Relaxed surfaces of InZnI3 (P42/nmc)

Miller indices refer to the conventional cell with roughly a = 8.4 Å, c = 20.5 Å. A slab's termination, or an adsorbate's site, needn't be the most stable one. Unless it was free, the lattice is the bulk crystal's, which may come from another functional.

A (101) slab (48 I, 16 In and 16 Zn atoms), relaxed in r2SCAN+rVV10 with the first 36 atoms held:
80
Lattice="8.3922 0 0 0 22.2256 0 0 0 29.8819" pbc="T T F"
Zn 0 11.713 11.637
I 2.079 2.092 12.206
I 6.313 2.092 12.206
I 2.078 13.191 12.242
I 6.314 13.191 12.242
Zn 2.115 19.265 12.432
Zn 6.278 19.265 12.432
I 0 9.455 12.964
I 4.196 9.585 13.017
I 0 20.697 13.017
I 4.196 20.737 13.033
I 2.118 5.874 13.79
I 6.274 5.874 13.79
I 2.117 17.001 13.754
I 6.275 17.001 13.754
Zn 4.196 7.353 14.39
In 0 3.191 14.941
In 0 14.146 14.876
In 4.196 14.304 14.941
In 4.196 3.349 15.005
Zn 0 10.141 15.491
I 2.079 0.493 16.128
I 6.313 0.493 16.128
I 2.078 11.62 16.092
I 6.314 11.62 16.092
I 0 18.983 16.849
I 0 7.91 16.865
I 4.196 8.04 16.918
I 4.196 19.023 16.865
Zn 2.081 20.455 17.45
Zn 6.311 20.455 17.45
I 2.118 4.304 17.64
I 6.274 4.304 17.64
I 2.117 15.402 17.676
I 6.275 15.402 17.676
Zn 4.196 5.781 18.245
In 4.196 8.351 7.316
In 4.196 19.286 7.776
I 2.186 14.84 7.978
I 6.206 14.84 7.978
I 2.079 3.69 8.34
I 6.313 3.69 8.34
Zn 0 13.724 8.483
I 4.196 11.06 8.959
I 0 22.167 9.015
I 4.196 0.055 9.067
I 0 11.227 9.07
Zn 1.998 1.507 9.683
Zn 6.394 1.507 9.683
I 2.133 7.562 9.718
I 6.259 7.562 9.718
I 2.043 18.524 9.915
I 6.349 18.524 9.915
Zn 4.196 9.004 10.525
In 4.196 15.585 10.604
In 0 4.788 10.772
In 4.196 4.849 10.827
In 0 15.951 11.347
In 4.196 1.544 18.535
In 0 12.645 19.055
In 4.196 12.706 19.109
In 0 1.909 19.278
Zn 0 8.49 19.357
I 2.153 21.196 19.966
I 6.24 21.196 19.966
I 2.063 9.933 20.164
I 6.329 9.933 20.164
Zn 2.198 15.987 20.199
Zn 6.194 15.987 20.199
I 4.196 6.268 20.811
I 0 17.439 20.814
I 0 6.435 20.923
I 4.196 17.553 20.867
Zn 4.196 3.771 21.399
I 2.117 13.805 21.542
I 6.275 13.805 21.542
I 2.01 2.655 21.904
I 6.382 2.655 21.904
In 0 20.434 22.106
In 0 9.144 22.566

A (101) slab (72 I, 24 In and 24 Zn atoms), relaxed in r2SCAN+rVV10 with the first 34 atoms held:
120
Lattice="8.3922 0 0 0 22.2256 0 0 0 37.6528" pbc="T T F"
I 2.079 0.493 16.128
I 6.313 0.493 16.128
I 2.078 11.62 16.092
I 6.314 11.62 16.092
I 0 18.983 16.849
I 0 7.91 16.865
I 4.196 8.04 16.918
I 4.196 19.023 16.865
Zn 2.081 20.455 17.45
Zn 6.311 20.455 17.45
I 2.118 4.304 17.64
I 6.274 4.304 17.64
I 2.117 15.402 17.676
I 6.275 15.402 17.676
Zn 4.196 5.781 18.245
In 0 1.448 18.762
In 4.196 1.606 18.826
In 0 12.719 18.826
In 4.196 12.877 18.891
Zn 0 8.544 19.408
I 2.078 10.022 20.012
I 6.314 10.022 20.012
I 2.079 21.149 19.977
I 6.313 21.149 19.977
Zn 2.115 16.096 20.203
Zn 6.278 16.096 20.203
I 0 6.286 20.735
I 4.196 6.416 20.788
I 0 17.529 20.788
I 4.196 17.568 20.804
I 2.117 13.832 21.525
I 6.275 13.832 21.525
I 2.118 2.705 21.56
I 6.274 2.705 21.56
In 4.196 8.414 7.409
In 4.196 19.278 7.766
I 2.176 14.821 7.915
I 6.216 14.821 7.915
I 2.078 3.737 8.32
I 6.314 3.737 8.32
Zn 0 13.705 8.486
I 4.196 0.091 9.008
I 0 22.199 8.957
I 4.196 11.11 9.063
I 0 11.226 9.126
Zn 1.998 1.534 9.638
Zn 6.394 1.534 9.638
I 2.148 7.614 9.808
I 6.244 7.614 9.808
I 2.05 18.51 9.9
I 6.343 18.51 9.9
In 4.196 15.499 10.507
In 0 4.817 10.724
Zn 4.196 9.076 10.658
In 4.196 4.881 10.824
In 0 15.876 11.321
Zn 0 11.686 11.722
I 2.082 2.073 12.172
I 6.31 2.073 12.172
I 2.08 13.196 12.231
I 6.312 13.196 12.231
Zn 2.135 19.269 12.414
Zn 6.257 19.269 12.414
I 0 9.434 12.99
I 0 20.695 12.972
I 4.196 20.756 12.988
I 4.196 9.638 13.163
I 2.121 5.89 13.741
I 6.271 5.89 13.741
I 2.083 17 13.724
I 6.309 17 13.724
Zn 4.196 7.328 14.408
In 0 3.214 14.762
In 4.196 3.405 14.94
In 4.196 14.591 14.91
In 0 14.066 15.058
Zn 0 10.138 15.526
Zn 4.196 4.188 22.127
In 4.196 0.259 22.595
In 0 10.92 22.713
In 0 21.96 22.743
In 4.196 11.111 22.891
Zn 0 6.998 23.245
I 2.075 8.435 23.911
I 6.317 8.435 23.911
I 2.113 19.551 23.929
I 6.279 19.551 23.929
I 0 4.688 24.49
I 4.196 4.892 24.663
I 0 15.795 24.665
I 4.196 15.856 24.681
Zn 2.061 17.282 25.238
Zn 6.331 17.282 25.238
I 2.116 1.129 25.421
I 6.276 1.129 25.421
I 2.114 12.253 25.481
I 6.278 12.253 25.481
Zn 4.196 2.639 25.931
In 4.196 20.675 26.332
In 0 9.445 26.829
In 4.196 9.508 26.929
Zn 0 5.249 26.995
In 0 21.052 27.146
I 2.048 6.712 27.845
I 6.344 6.712 27.845
I 2.147 18.041 27.753
I 6.246 18.041 27.753
Zn 2.198 12.791 28.015
Zn 6.194 12.791 28.015
I 4.196 3.099 28.527
I 0 3.216 28.59
I 0 14.235 28.644
I 4.196 14.352 28.696
Zn 4.196 0.621 29.167
I 2.118 10.589 29.332
I 6.274 10.589 29.332
I 2.02 21.731 29.738
I 6.372 21.731 29.738
In 0 17.273 29.887
In 0 5.911 30.244

A (001) slab (24 I, 8 In and 8 Zn atoms), relaxed in r2SCAN+rVV10 with the first 24 atoms held:
40
Lattice="8.3922 0 0 0 8.3922 0 0 0 35.1031" pbc="T T F"
In 4.196 0 12.236
In 0 0 12.406
In 4.196 4.196 12.406
In 0 4.196 12.577
I 2.078 2.117 14.456
I 6.314 2.117 14.456
I 2.078 6.275 14.456
I 6.314 6.275 14.456
Zn 0 2.115 16.053
Zn 0 6.278 16.053
I 4.196 0 17.46
I 4.196 4.196 17.503
I 0 0 17.6
I 0 4.196 17.643
Zn 4.196 2.081 19.05
Zn 4.196 6.311 19.05
I 2.118 2.079 20.647
I 6.274 2.079 20.647
I 2.118 6.313 20.647
I 6.274 6.313 20.647
In 4.196 0 22.526
In 0 0 22.697
In 4.196 4.196 22.697
In 0 4.196 22.867
I 0 0 7.22
I 4.196 0 7.178
Zn 2.115 0 8.779
Zn 6.277 0 8.779
I 2.118 2.09 10.347
I 6.274 2.09 10.347
I 2.118 6.302 10.347
I 6.274 6.302 10.347
I 2.078 2.106 24.756
I 6.314 2.106 24.756
I 2.078 6.286 24.756
I 6.314 6.286 24.756
Zn 2.081 4.196 26.324
Zn 6.311 4.196 26.324
I 0 4.196 27.925
I 4.196 4.196 27.883

A (310) slab (96 I, 32 In and 32 Zn atoms), relaxed in r2SCAN+rVV10 with the first 64 atoms held:
160
Lattice="20.5803 0 0 0 26.5384 0 0 0 27.5613" pbc="T T F"
Zn 6.644 3.302 11.796
Zn 16.934 9.947 11.774
Zn 3.647 16.571 11.796
Zn 13.937 23.216 11.774
I 8.24 7.973 12.429
I 18.53 7.974 12.43
I 2.05 21.242 12.429
I 12.34 21.243 12.43
I 5.054 1.327 12.454
In 10.119 1.327 12.454
I 15.344 1.327 12.454
In 20.41 1.327 12.454
I 2.05 7.95 12.478
I 12.34 7.949 12.478
In 0.171 14.596 12.454
I 5.236 14.596 12.454
In 10.461 14.596 12.454
I 15.527 14.596 12.454
I 8.24 21.219 12.478
I 18.53 21.218 12.478
Zn 13.937 5.976 13.133
Zn 3.647 12.622 13.112
Zn 16.934 19.246 13.133
Zn 6.644 25.891 13.112
I 2.05 4.005 13.793
I 8.24 3.957 13.768
I 12.34 4.005 13.792
I 18.53 3.956 13.769
In 0 10.615 13.781
I 5.194 10.615 13.781
In 10.29 10.615 13.781
I 15.386 10.615 13.781
I 2.05 17.226 13.768
I 12.34 17.225 13.769
I 8.24 17.274 13.793
I 18.53 17.275 13.792
In 0 23.885 13.781
I 5.096 23.885 13.781
In 10.29 23.885 13.781
I 15.484 23.885 13.781
Zn 16.934 1.985 14.428
Zn 3.647 8.609 14.449
Zn 13.937 15.254 14.428
Zn 6.644 21.878 14.449
I 8.24 0.012 15.083
I 18.53 0.013 15.084
In 0.171 6.635 15.108
I 5.236 6.635 15.108
In 10.461 6.635 15.108
I 15.527 6.635 15.108
I 2.05 13.281 15.083
I 8.24 13.258 15.132
I 12.34 13.282 15.084
I 18.53 13.256 15.132
I 5.054 19.904 15.108
In 10.119 19.904 15.108
I 15.344 19.904 15.108
In 20.41 19.904 15.108
I 2.05 26.527 15.132
I 12.34 26.526 15.132
Zn 3.647 4.66 15.766
Zn 16.934 11.284 15.787
Zn 6.644 17.929 15.766
Zn 13.937 24.553 15.787
I 18.781 10.36 7.205
I 8.461 10.749 7.227
I 12.09 23.629 7.205
I 1.829 24.018 7.227
I 17.285 6.253 7.463
I 13.585 19.523 7.463
Zn 17.189 8.657 8.101
Zn 13.681 21.927 8.101
I 8.4 6.689 8.534
I 1.89 19.958 8.534
I 17.644 2.243 8.819
I 13.226 15.512 8.819
Zn 7.133 10.741 9.33
Zn 3.158 24.01 9.33
I 5.116 9.236 9.737
In 10.196 9.184 9.703
I 15.348 9.419 9.749
In 0.094 22.453 9.703
I 5.174 22.505 9.737
I 15.522 22.688 9.749
I 8.32 2.683 9.9
I 1.97 15.952 9.9
In 20.548 9.589 9.959
In 10.322 22.858 9.959
In 18.303 5.12 10.427
Zn 6.712 7.204 10.427
In 12.568 18.39 10.427
Zn 3.578 20.473 10.427
Zn 17.129 0.759 10.738
Zn 13.741 14.028 10.738
I 5.074 5.274 11.035
I 15.206 5.308 10.993
I 5.216 18.544 11.035
I 15.664 18.577 10.993
I 18.555 11.885 11.121
I 2.064 12.028 11.118
I 12.329 11.961 11.082
I 12.315 25.155 11.121
I 18.541 25.23 11.082
I 8.226 25.297 11.118
In 10.083 5.228 11.226
In 0.207 18.497 11.226
I 8.159 12.006 11.267
I 2.131 25.276 11.267
I 12.498 9.421 16.292
I 18.373 22.691 16.292
In 0.167 2.46 16.355
In 10.123 15.729 16.355
I 15.662 2.728 16.546
I 2.1 9.296 16.467
I 8.36 9.318 16.522
I 18.553 9.375 16.507
I 15.209 15.997 16.546
I 1.93 22.587 16.522
I 8.19 22.565 16.467
I 12.317 22.644 16.507
I 5.161 2.668 16.566
I 5.129 15.937 16.566
In 12.552 2.715 17.029
In 18.319 15.984 17.029
Zn 14.029 7.377 17.056
Zn 16.841 20.646 17.056
Zn 3.574 0.663 17.198
Zn 6.717 13.932 17.198
In 20.46 11.771 17.606
In 10.411 25.04 17.606
I 2.006 5.305 17.746
I 15.342 12.03 17.745
I 8.284 18.574 17.746
I 15.529 25.3 17.745
I 5.155 11.932 17.869
I 5.135 25.202 17.869
I 12.052 5.867 18.045
I 18.819 19.136 18.045
In 10.052 11.705 18.13
In 0.238 24.975 18.13
Zn 6.75 9.927 18.545
Zn 3.54 23.196 18.545
I 1.858 1.254 19.043
I 8.432 14.523 19.043
I 5.399 7.791 19.153
I 15.249 8.097 19.198
I 4.892 21.06 19.153
I 15.622 21.366 19.198
In 2.369 8.059 19.427
In 7.921 21.328 19.427
In 12.165 8.855 19.456
Zn 17.131 12.74 19.46
In 18.706 22.124 19.456
Zn 13.739 26.009 19.46
I 13.605 1.865 20.129
I 17.266 15.134 20.129
I 18.69 11.005 20.367
I 12.181 24.274 20.367
I 8.34 10.529 20.497
I 1.95 23.798 20.497

A (101) slab (48 I, 16 In and 16 Zn atoms), relaxed in r2SCAN+rVV10 with the first 36 atoms held:
80
Lattice="8.3922 0 0 0 22.2256 0 0 0 30.0107" pbc="T T F"
Zn 0 11.713 11.701
I 2.079 2.092 12.27
I 6.313 2.092 12.27
I 2.078 13.191 12.306
I 6.314 13.191 12.306
Zn 2.115 19.265 12.497
Zn 6.278 19.265 12.497
I 0 9.455 13.028
I 4.196 9.585 13.081
I 0 20.697 13.081
I 4.196 20.737 13.097
I 2.117 17.001 13.818
I 6.275 17.001 13.818
I 2.118 5.874 13.854
I 6.274 5.874 13.854
Zn 4.196 7.353 14.455
In 0 14.146 14.941
In 0 3.191 15.005
In 4.196 14.304 15.005
In 4.196 3.349 15.07
Zn 0 10.141 15.556
I 2.079 0.493 16.192
I 6.313 0.493 16.192
I 2.078 11.62 16.157
I 6.314 11.62 16.157
I 0 7.91 16.93
I 0 18.983 16.914
I 4.196 19.023 16.93
I 4.196 8.04 16.983
Zn 2.081 20.455 17.514
Zn 6.311 20.455 17.514
I 2.118 4.304 17.705
I 6.274 4.304 17.705
I 2.117 15.402 17.74
I 6.275 15.402 17.74
Zn 4.196 5.781 18.31
In 0 17.534 7.724
In 0 6.386 7.754
I 2.103 14.882 8.045
I 6.289 14.882 8.045
I 2.086 3.733 8.396
I 6.306 3.733 8.396
Zn 0 13.568 8.517
I 0 0.003 9.07
I 4.196 0.067 9.085
I 0 11.125 9.14
I 4.196 11.276 9.125
Zn 2.074 1.494 9.727
Zn 6.318 1.494 9.727
I 2.103 7.561 9.949
I 6.289 7.561 9.949
I 2.168 18.555 9.978
I 6.224 18.555 9.978
Zn 4.196 9.154 10.45
In 4.196 5.021 10.874
In 4.196 15.869 10.87
In 0 4.661 11.195
In 0 15.928 11.483
In 4.196 1.566 18.528
In 4.196 12.833 18.815
In 0 1.625 19.14
In 0 12.473 19.136
Zn 0 8.34 19.56
I 2.028 21.165 20.033
I 6.364 21.165 20.033
I 2.093 9.933 20.062
I 6.299 9.933 20.062
Zn 2.122 16 20.284
Zn 6.27 16 20.284
I 0 6.218 20.886
I 4.196 6.369 20.871
I 0 17.427 20.925
I 4.196 17.491 20.941
Zn 4.196 3.927 21.494
I 2.11 13.762 21.615
I 6.282 13.762 21.615
I 2.093 2.613 21.966
I 6.299 2.613 21.966
In 4.196 11.108 22.257
In 4.196 22.185 22.287

A (110) slab (48 I, 16 In and 16 Zn atoms), relaxed in r2SCAN+rVV10 with the first 24 atoms held:
80
Lattice="11.8683 0 0 0 20.5803 0 0 0 26.2083" pbc="T T F"
Zn 10.373 3.647 11.609
Zn 4.439 6.644 11.609
Zn 7.429 13.937 11.609
Zn 1.495 16.934 11.609
In 0 0 13.104
In 5.934 0 13.104
I 2.966 2.05 13.131
I 8.902 2.05 13.077
I 5.934 5.096 13.104
I 0 5.194 13.104
I 2.968 8.24 13.077
I 8.901 8.24 13.131
In 0 10.29 13.104
In 5.934 10.29 13.104
I 2.968 12.34 13.131
I 8.901 12.34 13.077
I 0 15.386 13.104
I 5.934 15.484 13.104
I 2.966 18.53 13.077
I 8.902 18.53 13.131
Zn 1.495 3.647 14.599
Zn 7.429 6.644 14.599
Zn 4.439 13.937 14.599
Zn 10.373 16.934 14.599
In 0.36 2.358 7.012
I 6.111 5.24 7.039
I 8.986 12.333 6.963
I 5.992 15.805 7.041
In 6.441 18.98 7.045
I 9.024 1.991 7.14
I 11.801 5.391 7.086
I 2.96 8.38 7.21
I 3.18 18.814 7.229
Zn 7.436 3.707 8.472
Zn 1.574 6.706 8.59
Zn 4.337 16.909 8.659
Zn 9.833 13.479 8.997
In 9.087 10.023 9.442
In 2.936 10.063 9.808
In 8.8 0.28 9.938
I 6.026 1.974 9.962
I 3.005 5.081 10.105
I 8.923 5.19 10.143
I 2.856 15.307 10.052
In 3.037 20.437 10.103
I 0.036 2.046 10.222
I 0.051 8.216 10.228
I 6.14 12.245 10.191
I 11.75 12.269 10.152
I 8.935 15.55 10.175
I 5.915 18.415 10.237
I 0.115 18.579 10.151
I 5.888 8.344 10.294
In 8.871 10.441 15.524
In 3.143 10.367 15.861
I 11.765 12.425 15.905
I 6.119 2.115 16.009
I 5.732 18.465 16.004
I 8.921 5.034 16.081
I 8.838 15.41 16.125
In 2.714 20.554 16.099
In 9.158 20.556 16.099
I 0.072 2.087 16.157
I 2.967 5.156 16.206
I 5.86 12.393 16.208
I 3.011 15.432 16.243
I 11.8 18.46 16.167
I 6.066 8.099 16.35
I 11.858 8.348 16.326
Zn 4.086 3.043 17.164
Zn 7.756 17.504 17.152
Zn 9.997 6.978 17.301
Zn 1.541 13.797 17.584
In 7.482 10.088 18.42
I 2.612 11.769 18.903
In 11.239 11.641 18.961
I 3.118 1.76 19.062
I 8.759 18.732 19.064
I 11.73 14.774 19.262
I 9.12 7.611 19.581

A (113) slab (72 I, 24 In and 24 Zn atoms), relaxed in r2SCAN+rVV10 with the first 56 atoms held:
120
Lattice="11.8683 0 0 5.9342 27.2117 0 0 0 28.2411" pbc="T T F"
I 8.901 17.915 11.637
Zn 10.373 2.121 11.726
I 5.961 4.291 11.657
I 11.841 4.291 11.658
Zn 4.439 15.711 11.744
I 14.836 17.879 11.678
I 2.967 13.546 11.817
I 5.934 27.184 11.845
I 5.934 0.046 11.908
I 8.901 13.684 11.936
Zn 7.429 11.519 12.009
Zn 13.364 25.109 12.027
I 2.968 9.315 12.116
I 8.901 9.35 12.075
I 5.907 22.938 12.096
I 11.895 22.939 12.095
In 8.901 5.712 12.887
In 5.934 19.447 12.999
In 11.868 19.447 12.999
In 2.967 5.97 13.11
I 2.966 2.332 13.922
I 8.902 2.368 13.881
I 5.907 15.956 13.901
I 11.895 15.955 13.902
Zn 1.495 0.164 13.988
Zn 13.364 13.785 13.97
I 11.868 11.637 14.089
I 8.901 25.21 14.061
I 5.934 11.711 14.153
I 14.835 25.349 14.18
I 5.907 7.392 14.339
I 11.895 7.391 14.34
Zn 4.439 9.562 14.271
I 14.836 21.015 14.319
Zn 16.307 23.183 14.253
I 8.901 20.98 14.36
In 14.835 17.377 15.131
In 5.934 3.9 15.243
In 11.868 3.9 15.243
In 8.901 17.635 15.354
I 5.907 0.408 16.146
I 11.895 0.409 16.145
I 14.835 14.032 16.125
Zn 10.373 11.829 16.232
I 8.902 13.997 16.166
Zn 10.373 25.45 16.214
I 8.901 9.663 16.305
I 11.868 23.301 16.333
I 2.967 9.802 16.424
I 5.934 23.375 16.397
Zn 13.364 7.636 16.497
Zn 7.429 21.227 16.515
I 8.902 5.433 16.604
I 2.966 5.468 16.563
I 5.961 19.057 16.583
I 11.841 19.056 16.584
I 5.731 8.265 6.872
I 8.913 21.888 6.892
I 8.775 17.501 7.327
I 5.981 3.887 7.39
I 8.909 13.192 7.576
I 11.776 26.77 7.553
Zn 4.86 6.117 7.847
Zn 9.835 19.75 7.855
In 8.92 10.206 8.372
In 11.694 23.741 8.484
In 6.315 23.464 8.74
In 3.249 9.71 8.754
I 2.728 6.327 9.188
I 11.907 19.839 9.289
I 8.871 6.236 9.421
I 6.002 19.95 9.395
I 8.959 1.864 9.544
I 5.844 15.576 9.548
Zn 7.51 4.019 9.559
I 11.915 15.565 9.62
Zn 7.351 17.704 9.557
Zn 4.465 0.088 9.665
I 2.899 2.025 9.664
I 11.85 11.235 9.729
Zn 10.384 13.598 9.689
I 6.013 11.251 9.829
I 14.805 24.76 9.858
I 8.898 24.894 9.92
In 6.174 7.775 10.913
In 14.816 21.537 10.911
In 11.765 8.259 10.961
In 8.974 21.569 10.987
In 2.987 1.811 17.33
In 8.829 1.779 17.254
In 6.037 15.089 17.28
In 11.629 15.572 17.329
I 14.838 25.665 18.321
I 11.79 12.097 18.412
I 8.932 25.799 18.383
I 5.953 12.112 18.512
I 5.888 7.783 18.622
Zn 7.419 9.749 18.552
I 14.903 21.322 18.577
Zn 13.338 23.26 18.576
Zn 10.452 5.643 18.684
I 11.959 7.771 18.693
Zn 10.293 19.328 18.683
I 8.843 21.483 18.697
I 11.801 3.398 18.846
I 8.932 17.111 18.82
I 5.896 3.508 18.952
I 15.075 17.02 19.053
In 14.554 13.637 19.487
In 17.422 27.095 19.501
In 12.043 26.818 19.757
In 8.882 13.142 19.869
Zn 7.967 3.597 20.386
Zn 12.942 17.23 20.394
I 8.893 10.156 20.665
I 11.961 23.789 20.688
I 9.028 5.846 20.914
I 11.821 19.46 20.851
I 8.89 1.459 21.349
I 12.072 15.083 21.369

A (113) slab (120 I, 40 In and 40 Zn atoms), relaxed in r2SCAN+rVV10 with the first 56 atoms held:
200
Lattice="11.8683 0 0 5.9342 27.2117 0 0 0 37.2172" pbc="T T F"
I 5.907 0.408 16.146
I 11.895 0.409 16.145
I 14.835 14.032 16.125
Zn 10.373 11.829 16.232
I 8.902 13.997 16.166
Zn 10.373 25.45 16.214
I 8.901 9.663 16.305
I 11.868 23.301 16.333
I 2.967 9.802 16.424
I 5.934 23.375 16.397
Zn 13.364 7.636 16.497
Zn 7.429 21.227 16.515
I 8.902 5.433 16.604
I 2.966 5.468 16.563
I 5.961 19.057 16.583
I 11.841 19.056 16.584
In 2.967 1.83 17.375
In 5.934 15.565 17.487
In 11.868 15.565 17.487
In 8.901 2.088 17.598
I 5.961 12.073 18.39
I 11.841 12.074 18.389
I 8.902 25.697 18.369
I 14.835 25.662 18.41
Zn 7.429 9.903 18.458
I 14.835 21.328 18.549
Zn 13.364 23.494 18.476
I 5.934 7.754 18.577
I 11.868 7.828 18.641
Zn 10.373 19.301 18.741
I 8.901 21.466 18.668
I 5.961 3.509 18.828
I 11.841 3.51 18.827
Zn 10.373 5.68 18.759
I 8.902 17.133 18.807
I 14.835 17.097 18.848
In 8.901 13.495 19.619
In 5.934 0.018 19.731
In 11.868 0.018 19.731
In 14.835 13.753 19.842
I 8.901 10.15 20.613
I 5.907 23.738 20.634
I 11.895 23.739 20.633
Zn 4.439 7.947 20.72
I 2.968 10.115 20.654
Zn 16.307 21.568 20.702
I 2.967 5.781 20.793
I 5.934 19.419 20.821
I 8.901 5.919 20.912
I 11.868 19.493 20.885
Zn 7.429 3.754 20.985
Zn 13.364 17.344 21.003
I 2.968 1.55 21.092
I 8.901 1.586 21.051
I 5.907 15.174 21.072
I 11.895 15.174 21.071
I 5.732 8.339 6.934
I 8.724 22.013 6.928
I 8.513 17.638 7.129
I 6.032 3.972 7.394
I 11.733 26.844 7.507
I 8.914 13.345 7.564
Zn 9.708 19.819 7.665
Zn 4.873 6.172 7.896
In 8.881 10.337 8.429
In 11.57 23.83 8.442
I 12.02 19.892 8.674
In 3.265 9.736 8.809
In 6.089 23.393 8.798
I 5.392 20.034 8.89
I 2.712 6.369 9.191
Zn 6.83 17.906 9.189
I 5.647 15.579 9.375
I 9.027 1.925 9.508
Zn 7.597 4.09 9.544
I 8.927 6.327 9.455
Zn 4.407 0.126 9.624
I 11.781 15.806 9.627
I 2.899 2.115 9.673
Zn 10.294 13.711 9.727
I 5.997 11.371 9.831
I 11.817 11.465 9.771
I 14.767 24.711 9.757
I 8.835 25.015 9.897
In 6.209 7.782 10.954
In 14.668 21.455 10.973
In 9.03 21.865 11.028
In 11.72 8.481 11.055
I 8.374 18.205 11.272
I 5.99 4.341 11.608
In 11.632 18.265 11.614
Zn 10.456 2.127 11.699
I 11.835 4.335 11.666
Zn 4.446 15.686 11.703
I 14.912 17.903 11.674
I 5.953 0.048 11.83
I 14.8 13.552 11.777
I 5.932 27.156 11.837
I 8.835 13.806 11.93
Zn 13.347 25.121 11.911
Zn 7.357 11.677 12.039
I 2.99 9.351 12.132
I 5.886 22.894 12.105
I 11.874 22.925 12.134
I 8.815 9.468 12.156
In 9.088 5.655 12.969
In 2.909 5.877 13.028
In 5.855 19.489 13.159
I 8.929 2.354 13.843
I 5.899 15.974 13.848
I 2.952 2.328 13.928
Zn 1.487 0.146 13.974
Zn 13.395 13.723 13.973
I 11.906 15.882 13.962
I 11.846 11.612 14.068
I 8.913 25.213 14.06
I 14.819 25.335 14.101
I 5.892 11.778 14.198
I 5.903 7.405 14.302
I 11.903 7.416 14.33
Zn 4.482 9.58 14.311
I 14.761 21.042 14.346
Zn 16.249 23.16 14.301
I 8.906 20.942 14.36
In 5.956 3.65 15.008
In 14.762 17.459 15.115
In 11.909 3.864 15.324
In 9.045 17.692 15.331
In 5.893 11.719 21.894
In 14.692 25.103 21.887
In 8.975 25.335 22.103
In 11.847 11.933 22.209
Zn 1.453 6.002 22.906
I 5.899 8.166 22.887
I 11.9 8.178 22.915
Zn 7.488 19.635 22.916
I 8.976 21.752 22.872
I 14.831 21.852 22.857
I 11.911 3.805 23.019
I 5.956 3.971 23.149
I 8.918 17.459 23.116
Zn 4.408 1.859 23.244
Zn 4.447 15.437 23.243
I 14.824 17.582 23.157
I 2.982 13.254 23.289
I 11.831 26.913 23.255
I 8.874 13.229 23.374
I 5.969 26.82 23.37
In 6.014 23.305 24.059
In 3.025 9.706 24.189
In 8.714 9.928 24.248
I 8.988 6.115 25.061
I 2.944 6.231 25.086
I 5.983 19.9 25.113
I 11.863 19.869 25.083
Zn 10.446 3.906 25.178
I 8.968 1.777 25.287
Zn 10.39 17.674 25.306
I 3.003 2.031 25.44
I 11.849 15.535 25.387
I 5.937 15.639 25.38
Zn 7.346 13.455 25.518
I 8.824 24.891 25.543
Zn 7.422 27.108 25.514
I 5.968 11.248 25.551
I 11.813 11.242 25.609
In 12.105 24.529 25.603
I 15.362 24.59 25.945
In 6.082 7.101 26.162
In 14.706 20.929 26.189
In 9.069 21.34 26.245
In 11.593 7.801 26.263
I 14.901 17.78 27.321
I 5.986 4.118 27.446
I 11.806 4.212 27.386
Zn 7.509 1.872 27.49
I 3.035 13.468 27.545
I 8.969 18.083 27.46
Zn 13.396 15.457 27.594
I 11.955 26.988 27.59
Zn 10.206 11.492 27.674
I 8.776 13.658 27.709
I 0.287 0.004 27.842
I 8.876 9.256 27.762
I 3.222 9.214 28.026
Zn 16.907 24.889 28.028
I 6.476 22.761 28.327
In 2.669 5.847 28.408
In 5.779 19.401 28.419
I 11.717 22.902 28.544
In 8.922 5.246 28.788
In 12.166 18.965 28.775
Zn 12.93 9.411 29.321
Zn 14.029 22.975 29.552
I 8.889 2.238 29.653
I 12.003 15.951 29.711
I 11.771 11.611 29.823
I 15.224 25.157 30.088
I 12.071 7.244 30.283
I 15.013 20.781 30.289

A (102) slab (48 I, 16 In and 16 Zn atoms), relaxed in r2SCAN+rVV10 with the first 40 atoms held:
80
Lattice="8.3922 0 0 0 26.5568 0 0 0 25.4271" pbc="T T F"
Zn 2.115 24.079 10.141
Zn 6.278 24.079 10.141
Zn 0 14.459 10.396
I 2.118 8.249 10.743
I 6.274 8.249 10.743
I 2.117 21.528 10.742
I 6.275 21.528 10.742
In 0 5.19 10.98
In 0 18.469 10.98
In 4.196 5.322 11.088
I 0 11.924 11.057
I 4.196 12.032 11.145
In 4.196 18.601 11.088
I 0 25.278 11.118
I 4.196 25.311 11.145
I 2.079 2.42 11.403
I 6.313 2.42 11.403
I 2.078 15.698 11.404
I 6.314 15.698 11.404
Zn 4.196 9.485 11.754
Zn 0 11.786 13.674
I 2.118 5.573 14.024
I 6.274 5.573 14.024
I 2.117 18.851 14.024
I 6.275 18.851 14.024
In 0 2.67 14.339
I 0 9.239 14.282
In 0 15.949 14.339
I 0 22.517 14.282
I 4.196 22.55 14.309
In 4.196 2.803 14.447
I 4.196 9.347 14.37
In 4.196 16.081 14.447
I 2.078 13.022 14.684
I 6.314 13.022 14.684
I 2.079 26.3 14.685
I 6.313 26.3 14.685
Zn 4.196 6.812 15.031
Zn 2.081 23.749 15.287
Zn 6.311 23.749 15.287
I 2.162 10.896 7.409
I 6.23 10.896 7.409
I 2.108 24.081 7.535
I 6.284 24.081 7.535
I 0 1.3 7.757
I 4.196 1.321 7.77
I 0 14.462 7.763
I 4.196 14.662 7.809
Zn 0 16.976 7.802
In 4.196 8.359 7.901
I 2.118 18.346 7.945
I 6.275 18.346 7.945
In 4.196 21.616 7.929
In 0 21.406 8.036
In 0 8.619 8.128
I 2.07 5.071 8.237
I 6.322 5.071 8.237
Zn 4.196 12.261 8.499
Zn 2.091 2.545 8.758
Zn 6.301 2.545 8.758
Zn 2.105 18.726 16.67
Zn 6.287 18.726 16.67
Zn 0 9.011 16.928
I 2.126 16.2 17.191
I 6.266 16.2 17.191
In 4.196 12.652 17.299
In 4.196 26.422 17.391
I 2.078 2.925 17.482
I 6.314 2.925 17.482
In 0 12.912 17.526
In 0 26.212 17.498
Zn 4.196 4.295 17.625
I 0 6.609 17.619
I 4.196 6.809 17.664
I 0 19.95 17.657
I 4.196 19.971 17.67
I 2.088 23.747 17.892
I 6.304 23.747 17.892
I 2.034 10.375 18.018
I 6.358 10.375 18.018
